Relaxed structures: R-3m PtCoO2(0001) on Fm-3m NdTe(100)

15 cells of PtCoO2(0001) on 5 of NdTe(100), with [5-720] along [01-3]; the film is strained by +0.7% and −3.1% in the plane and +0.6% along its normal. The learned potential PET-MAD placed the film on the substrate, for up to three pairs of terminations. DFT then relaxed up to 6 Å on each side of the interface, with the rest of the substrate held and the rest of the film rigid, and the same atoms of each slab alone.

The interface (30 Co, 20 Nd, 60 O, 30 Pt and 20 Te atoms), relaxed in r2SCAN+rVV10:
160
Lattice="4.4823 8.9645 0 -8.9645 4.4823 0 0 0 38.4" pbc="T T F"
Te -8.961 4.481 7.644
Te -4.478 4.481 7.644
Te 0.004 4.481 7.644
Te -4.478 8.964 7.644
Te 0.004 8.964 7.644
Nd -2.237 2.242 8.098
Nd -6.719 6.724 8.098
Nd -2.237 6.724 8.098
Nd 2.246 6.724 8.098
Nd -2.237 11.206 8.098
Nd -4.482 4.479 11.011
Nd 0 4.479 11.011
Nd -4.482 8.961 11.011
Nd 0 8.961 11.011
Nd -4.482 13.443 11.011
Te -2.24 2.238 11.191
Te -6.722 6.72 11.191
Te -2.24 6.72 11.191
Te 2.242 6.72 11.191
Te -2.24 11.202 11.191
Te 0.003 0.005 14.276
Te -4.469 4.482 14.302
Te 0.008 4.484 14.317
Nd -2.236 6.729 14.338
Te -4.48 8.969 14.304
Te 0.005 8.97 14.308
Nd -2.236 11.213 14.34
Nd -2.235 2.243 14.447
Nd -6.712 6.718 14.397
Nd 2.245 6.73 14.404
Te -2.285 11.262 17.442
Te -6.743 6.553 17.498
Te -2.278 6.805 17.481
Te 2.314 6.847 17.518
Te -2.135 2.212 17.558
Nd -4.309 4.286 18.805
Nd -0.233 9.301 18.835
Nd 0.06 5.125 18.901
Nd -4.687 8.471 18.927
Nd -4.288 13.28 18.906
O -4.562 2.341 20.501
O -2.786 4.431 20.591
O -5.452 5.032 20.64
O -0.928 6.482 20.617
O -3.695 7.151 20.597
O -6.309 7.772 20.629
O -1.851 9.209 20.566
O -2.832 11.982 20.625
O -1.86 1.718 20.706
O -0.078 3.817 20.689
O -8.166 5.633 20.677
O 1.662 5.886 20.663
O 3.493 8.041 20.691
O 0.83 8.602 20.657
O -4.563 9.861 20.671
Co -1.605 3.309 21.649
Co -2.493 6.019 21.613
Co 1.104 10.211 21.643
Co -1.608 10.827 21.59
Co -0.712 0.663 21.709
Co 1.117 2.74 21.656
Co -4.283 3.924 21.669
Co -6.973 4.54 21.669
Co 0.196 5.414 21.723
Co -5.172 6.637 21.655
Co 1.982 7.503 21.66
Co -0.7 8.102 21.651
Co -3.369 8.727 21.652
Co -6.08 9.324 21.678
Co -4.282 11.43 21.681
O -0.404 2.257 22.645
O -3.114 2.821 22.625
O -5.794 3.418 22.618
O -1.352 4.925 22.632
O -3.995 5.516 22.619
O -6.673 6.133 22.636
O 3.159 6.428 22.647
O 0.473 7.017 22.646
O -2.21 7.599 22.609
O -4.873 8.224 22.633
O 2.248 9.103 22.648
O -0.447 9.712 22.598
O -3.081 10.315 22.619
O 1.391 4.31 22.655
O -3.987 12.998 22.657
Pt -0.408 2.247 24.636
Pt -3.104 2.827 24.629
Pt -5.788 3.427 24.625
Pt 1.387 4.322 24.641
Pt -1.325 4.93 24.631
Pt -3.997 5.519 24.626
Pt -6.68 6.129 24.633
Pt 3.168 6.427 24.637
Pt 0.481 7.019 24.637
Pt -2.205 7.611 24.623
Pt -4.881 8.219 24.631
Pt 2.267 9.111 24.637
Pt -0.427 9.708 24.616
Pt -3.094 10.309 24.625
Pt -3.991 12.995 24.64
O -0.408 2.239 26.623
O -3.098 2.836 26.623
O -5.787 3.434 26.623
O 1.385 4.33 26.623
O -1.305 4.928 26.623
O -3.994 5.526 26.623
O -6.683 6.123 26.623
O 3.178 6.422 26.623
O 0.488 7.02 26.623
O -2.201 7.617 26.623
O -4.891 8.215 26.623
O 2.281 9.112 26.623
O -0.408 9.709 26.623
O -3.098 10.307 26.623
O -3.994 12.996 26.623
Co -1.923 1.733 27.603
Co -4.613 2.331 27.603
Co -0.13 3.825 27.603
Co -2.82 4.423 27.603
Co -5.509 5.02 27.603
Co -8.198 5.618 27.603
Co 1.662 5.917 27.603
Co -1.027 6.514 27.603
Co -3.716 7.112 27.603
Co -6.406 7.71 27.603
Co 3.455 8.008 27.603
Co 0.766 8.606 27.603
Co -1.923 9.204 27.603
Co -4.613 9.802 27.603
Co -2.82 11.893 27.603
O -0.745 0.633 28.552
O 1.048 2.724 28.552
O -1.642 3.322 28.552
O -4.331 3.92 28.552
O -7.02 4.517 28.552
O 0.151 5.414 28.552
O -2.538 6.011 28.552
O -5.228 6.609 28.552
O 1.944 7.505 28.552
O -0.745 8.103 28.552
O -3.435 8.701 28.552
O -6.124 9.298 28.552
O 1.048 10.195 28.552
O -1.642 10.792 28.552
O -4.331 11.39 28.552
Pt -0.739 0.656 30.681
Pt 1.054 2.748 30.681
Pt -1.635 3.346 30.681
Pt -4.324 3.943 30.681
Pt -7.014 4.541 30.681
Pt 0.158 5.438 30.681
Pt -2.531 6.035 30.681
Pt -5.221 6.633 30.681
Pt 1.951 7.529 30.681
Pt -0.739 8.127 30.681
Pt -3.428 8.725 30.681
Pt -6.117 9.322 30.681
Pt 1.054 10.219 30.681
Pt -1.635 10.816 30.681
Pt -4.324 11.414 30.681

The strained slab of R-3m PtCoO2(0001) alone (30 Co, 60 O and 30 Pt atoms), relaxed in r2SCAN+rVV10:
120
Lattice="4.4823 8.9645 0 -8.9645 4.4823 0 0 0 23.04" pbc="T T F"
O -1.874 1.752 6.521
O -4.564 2.35 6.521
O -0.081 3.844 6.521
O -2.77 4.441 6.521
O -5.46 5.039 6.521
O -8.149 5.636 6.521
O 1.712 5.936 6.521
O -0.978 6.533 6.521
O -3.667 7.131 6.521
O -6.356 7.728 6.521
O 3.504 8.027 6.521
O 0.815 8.625 6.521
O -1.874 9.223 6.521
O -4.564 9.82 6.521
O -2.771 11.912 6.521
Co -0.692 0.652 7.419
Co 1.101 2.744 7.419
Co -1.588 3.341 7.42
Co -4.277 3.939 7.419
Co -6.967 4.537 7.419
Co 0.205 5.433 7.419
Co -2.485 6.031 7.419
Co -5.174 6.628 7.419
Co 1.998 7.525 7.419
Co -0.692 8.123 7.419
Co -3.381 8.72 7.419
Co -6.071 9.318 7.42
Co 1.101 10.214 7.419
Co -1.588 10.812 7.419
Co -4.277 11.409 7.419
O -0.413 2.239 8.441
O -3.103 2.836 8.441
O -5.792 3.434 8.441
O 1.379 4.33 8.441
O -1.31 4.928 8.441
O -3.999 5.526 8.441
O -6.689 6.123 8.441
O 3.172 6.422 8.441
O 0.483 7.02 8.441
O -2.207 7.617 8.441
O -4.896 8.215 8.441
O 2.276 9.112 8.441
O -0.413 9.709 8.441
O -3.103 10.307 8.441
O -3.999 12.996 8.441
Pt -0.41 2.238 10.423
Pt -3.099 2.836 10.423
Pt -5.789 3.434 10.423
Pt 1.383 4.33 10.423
Pt -1.306 4.928 10.423
Pt -3.996 5.525 10.423
Pt -6.685 6.123 10.423
Pt 3.176 6.422 10.423
Pt 0.486 7.02 10.423
Pt -2.203 7.617 10.423
Pt -4.892 8.215 10.423
Pt 2.279 9.111 10.423
Pt -0.41 9.709 10.423
Pt -3.099 10.306 10.423
Pt -3.996 12.996 10.423
O -0.41 2.238 12.428
O -3.099 2.835 12.428
O -5.789 3.433 12.428
O 1.383 4.33 12.428
O -1.307 4.927 12.428
O -3.996 5.525 12.428
O -6.685 6.122 12.428
O 3.176 6.421 12.428
O 0.486 7.019 12.428
O -2.203 7.616 12.428
O -4.892 8.214 12.428
O 2.279 9.111 12.428
O -0.41 9.708 12.428
O -3.099 10.306 12.428
O -3.996 12.995 12.428
Co -1.925 1.732 13.408
Co -4.615 2.33 13.408
Co -0.132 3.824 13.408
Co -2.822 4.422 13.408
Co -5.511 5.019 13.408
Co -8.2 5.617 13.408
Co 1.661 5.916 13.408
Co -1.029 6.513 13.408
Co -3.718 7.111 13.408
Co -6.407 7.709 13.408
Co 3.453 8.008 13.408
Co 0.764 8.605 13.408
Co -1.925 9.203 13.408
Co -4.615 9.8 13.408
Co -2.822 11.892 13.408
O -0.747 0.632 14.357
O 1.046 2.723 14.357
O -1.644 3.321 14.357
O -4.333 3.919 14.357
O -7.022 4.516 14.357
O 0.149 5.413 14.357
O -2.54 6.01 14.357
O -5.229 6.608 14.357
O 1.942 7.504 14.357
O -0.747 8.102 14.357
O -3.437 8.7 14.357
O -6.126 9.297 14.357
O 1.046 10.194 14.357
O -1.644 10.791 14.357
O -4.333 11.389 14.357
Pt -0.74 0.655 16.486
Pt 1.052 2.747 16.486
Pt -1.637 3.345 16.486
Pt -4.326 3.942 16.486
Pt -7.016 4.54 16.486
Pt 0.156 5.437 16.486
Pt -2.533 6.034 16.486
Pt -5.223 6.632 16.486
Pt 1.949 7.528 16.486
Pt -0.74 8.126 16.486
Pt -3.43 8.724 16.486
Pt -6.119 9.321 16.486
Pt 1.052 10.218 16.486
Pt -1.637 10.815 16.486
Pt -4.326 11.413 16.486

The interface (30 Co, 20 Nd, 60 O, 30 Pt and 20 Te atoms), relaxed in r2SCAN+rVV10:
160
Lattice="4.4823 8.9645 0 -8.9645 4.4823 0 0 0 35.84" pbc="T T F"
Te -8.961 4.481 6.674
Te -4.478 4.481 6.674
Te 0.004 4.481 6.674
Te -4.478 8.964 6.674
Te 0.004 8.964 6.674
Nd -2.237 2.242 7.128
Nd -6.719 6.724 7.128
Nd -2.237 6.724 7.128
Nd 2.246 6.724 7.128
Nd -2.237 11.206 7.128
Nd -4.482 4.479 10.041
Nd 0 4.479 10.041
Nd -4.482 8.961 10.041
Nd 0 8.961 10.041
Nd -4.482 13.443 10.041
Te -2.24 2.238 10.221
Te -6.722 6.72 10.221
Te -2.24 6.72 10.221
Te 2.242 6.72 10.221
Te -2.24 11.202 10.221
Te -8.96 4.487 13.289
Te -4.473 4.47 13.29
Te 0.001 4.484 13.284
Te -4.476 8.96 13.305
Te 0.013 8.956 13.282
Nd -6.734 6.733 13.412
Nd -2.235 6.708 13.399
Nd 2.251 6.732 13.399
Nd -2.217 11.188 13.413
Nd -2.234 2.237 13.571
Te -2.211 6.717 16.51
Te 2.239 6.714 16.513
Te -6.81 6.782 16.524
Te -2.128 11.138 16.521
Nd -0.025 4.455 16.595
Nd -4.592 4.63 16.61
Nd 0.058 8.977 16.589
Nd -4.357 13.288 16.607
Te -2.235 2.242 16.673
Nd -4.465 8.964 16.655
Pt -6.701 4.473 18.945
Pt -4.899 6.574 18.948
Pt -4.022 11.341 18.946
Pt -1.312 3.263 19.015
Pt 0.464 5.414 19.04
Pt -2.232 6.013 19.032
Pt -7.557 7.15 19.023
Pt 2.273 7.426 19.033
Pt -0.425 8.033 19.037
Pt -3.092 8.666 19.023
Pt -5.834 9.249 19.025
Pt 1.362 10.177 19.016
Pt -1.364 10.767 19.016
Pt -0.446 0.62 19.056
Pt -3.98 3.852 19.055
O -1.318 3.285 21.198
O -6.701 4.474 21.203
O -2.222 5.966 21.163
O -4.911 6.565 21.206
O -7.604 7.166 21.164
O 2.264 7.467 21.164
O -3.122 8.658 21.238
O -5.801 9.256 21.238
O 1.359 10.147 21.195
O -1.32 10.747 21.164
O -4.016 11.342 21.206
O -0.424 0.589 21.254
O -4.018 3.878 21.253
O 0.47 5.373 21.251
O -0.427 8.056 21.253
Co -0.144 2.178 22.178
Co -2.838 2.777 22.181
Co -5.529 3.376 22.176
Co 1.646 4.27 22.184
Co -1.04 4.865 22.177
Co -3.738 5.466 22.177
Co -6.421 6.057 22.161
Co 0.753 6.96 22.19
Co -1.941 7.556 22.183
Co -4.629 8.153 22.189
Co 2.543 9.052 22.176
Co -0.144 9.645 22.178
Co -2.837 10.246 22.17
Co -5.518 10.842 22.172
Co -3.729 12.934 22.184
O -1.653 1.669 23.166
O -4.351 2.271 23.165
O 0.127 3.77 23.167
O -2.556 4.365 23.165
O -5.249 4.964 23.165
O -7.93 5.562 23.166
O 1.937 5.852 23.17
O -0.76 6.451 23.169
O -3.453 7.049 23.168
O -6.145 7.641 23.164
O 3.715 7.951 23.165
O 1.029 8.555 23.168
O -1.658 9.144 23.167
O -4.345 9.75 23.17
O -2.554 11.828 23.163
Pt -1.655 1.677 25.17
Pt -4.344 2.275 25.17
Pt 0.138 3.769 25.17
Pt -2.551 4.367 25.17
Pt -5.241 4.964 25.17
Pt -7.93 5.562 25.17
Pt 1.931 5.861 25.17
Pt -0.758 6.458 25.17
Pt -3.448 7.056 25.17
Pt -6.137 7.654 25.17
Pt 3.724 7.952 25.17
Pt 1.035 8.55 25.17
Pt -1.655 9.148 25.17
Pt -4.344 9.745 25.17
Pt -2.551 11.837 25.17
O -1.65 1.683 27.139
O -4.34 2.281 27.139
O 0.143 3.775 27.139
O -2.547 4.372 27.139
O -5.236 4.97 27.139
O -7.925 5.568 27.139
O 1.936 5.867 27.139
O -0.754 6.464 27.139
O -3.443 7.062 27.139
O -6.133 7.659 27.139
O 3.728 7.958 27.139
O 1.039 8.556 27.139
O -1.65 9.153 27.139
O -4.34 9.751 27.139
O -2.547 11.843 27.139
Co -0.475 0.58 28.154
Co 1.318 2.672 28.154
Co -1.372 3.27 28.154
Co -4.061 3.867 28.154
Co -6.751 4.465 28.154
Co 0.421 5.362 28.154
Co -2.268 5.959 28.154
Co -4.958 6.557 28.154
Co 2.214 7.453 28.154
Co -0.475 8.051 28.154
Co -3.165 8.649 28.154
Co -5.854 9.246 28.154
Co 1.318 10.143 28.154
Co -1.372 10.74 28.154
Co -4.061 11.338 28.154
O -0.188 2.17 29.039
O -2.878 2.768 29.039
O -5.567 3.365 29.039
O 1.605 4.262 29.039
O -1.085 4.859 29.039
O -3.774 5.457 29.039
O -6.463 6.055 29.039
O 0.708 6.951 29.039
O -1.981 7.549 29.039
O -4.67 8.146 29.039
O 2.501 9.043 29.039
O -0.188 9.641 29.039
O -2.878 10.238 29.039
O -5.567 10.836 29.039
O -3.774 12.928 29.039

The strained slab of R-3m PtCoO2(0001) alone (30 Co, 60 O and 30 Pt atoms), relaxed in r2SCAN+rVV10:
120
Lattice="4.4823 8.9645 0 -8.9645 4.4823 0 0 0 23.04" pbc="T T F"
Pt -0.427 0.584 6.582
Pt -1.323 3.274 6.582
Pt -4.013 3.871 6.582
Pt -6.702 4.469 6.582
Pt 0.47 5.365 6.582
Pt -2.22 5.963 6.582
Pt -4.909 6.561 6.582
Pt -7.598 7.158 6.582
Pt 2.262 7.457 6.582
Pt -0.427 8.055 6.582
Pt -3.116 8.652 6.582
Pt -5.806 9.25 6.582
Pt 1.366 10.146 6.582
Pt -1.323 10.744 6.582
Pt -4.013 11.342 6.582
O -0.426 0.583 8.642
O -1.322 3.273 8.642
O -4.012 3.87 8.642
O -6.701 4.468 8.642
O 0.47 5.364 8.642
O -2.219 5.962 8.642
O -4.908 6.559 8.642
O -7.598 7.157 8.642
O 2.263 7.456 8.642
O -0.426 8.054 8.642
O -3.115 8.651 8.642
O -5.805 9.249 8.642
O 1.367 10.145 8.642
O -1.322 10.743 8.642
O -4.012 11.341 8.642
Co -0.145 2.171 9.62
Co -2.835 2.768 9.62
Co -5.524 3.366 9.62
Co 1.648 4.263 9.62
Co -1.042 4.86 9.621
Co -3.731 5.458 9.62
Co -6.42 6.055 9.62
Co 0.751 6.952 9.62
Co -1.938 7.549 9.62
Co -4.628 8.147 9.62
Co 2.544 9.043 9.621
Co -0.145 9.641 9.62
Co -2.835 10.239 9.621
Co -5.524 10.836 9.62
Co -3.731 12.928 9.62
O -1.657 1.667 10.609
O -4.347 2.264 10.609
O 0.136 3.758 10.609
O -2.554 4.356 10.609
O -5.243 4.953 10.609
O -7.933 5.551 10.609
O 1.929 5.85 10.609
O -0.761 6.448 10.609
O -3.45 7.045 10.609
O -6.14 7.643 10.609
O 3.721 7.942 10.609
O 1.032 8.539 10.609
O -1.657 9.137 10.609
O -4.347 9.735 10.609
O -2.554 11.826 10.609
Pt -1.654 1.669 12.615
Pt -4.343 2.267 12.615
Pt 0.139 3.761 12.615
Pt -2.551 4.359 12.615
Pt -5.24 4.956 12.615
Pt -7.929 5.554 12.615
Pt 1.932 5.853 12.615
Pt -0.758 6.45 12.615
Pt -3.447 7.048 12.615
Pt -6.136 7.646 12.615
Pt 3.725 7.944 12.615
Pt 1.035 8.542 12.615
Pt -1.654 9.14 12.615
Pt -4.343 9.737 12.615
Pt -2.551 11.829 12.615
O -1.65 1.675 14.585
O -4.339 2.273 14.585
O 0.143 3.767 14.585
O -2.546 4.364 14.585
O -5.236 4.962 14.585
O -7.925 5.56 14.585
O 1.936 5.858 14.585
O -0.753 6.456 14.585
O -3.443 7.054 14.585
O -6.132 7.651 14.585
O 3.729 7.95 14.585
O 1.04 8.548 14.585
O -1.65 9.145 14.585
O -4.339 9.743 14.585
O -2.546 11.835 14.585
Co -0.475 0.572 15.599
Co 1.318 2.664 15.599
Co -1.371 3.262 15.599
Co -4.061 3.859 15.599
Co -6.75 4.457 15.599
Co 0.422 5.353 15.599
Co -2.268 5.951 15.599
Co -4.957 6.549 15.599
Co 2.215 7.445 15.599
Co -0.475 8.043 15.599
Co -3.164 8.64 15.599
Co -5.853 9.238 15.599
Co 1.318 10.134 15.599
Co -1.371 10.732 15.599
Co -4.061 11.33 15.599
O -0.188 2.162 16.484
O -2.877 2.76 16.484
O -5.566 3.357 16.484
O 1.605 4.254 16.484
O -1.084 4.851 16.484
O -3.773 5.449 16.484
O -6.463 6.047 16.484
O 0.709 6.943 16.484
O -1.98 7.541 16.484
O -4.67 8.138 16.484
O 2.502 9.035 16.484
O -0.188 9.633 16.484
O -2.877 10.23 16.484
O -5.566 10.828 16.484
O -3.773 12.919 16.484
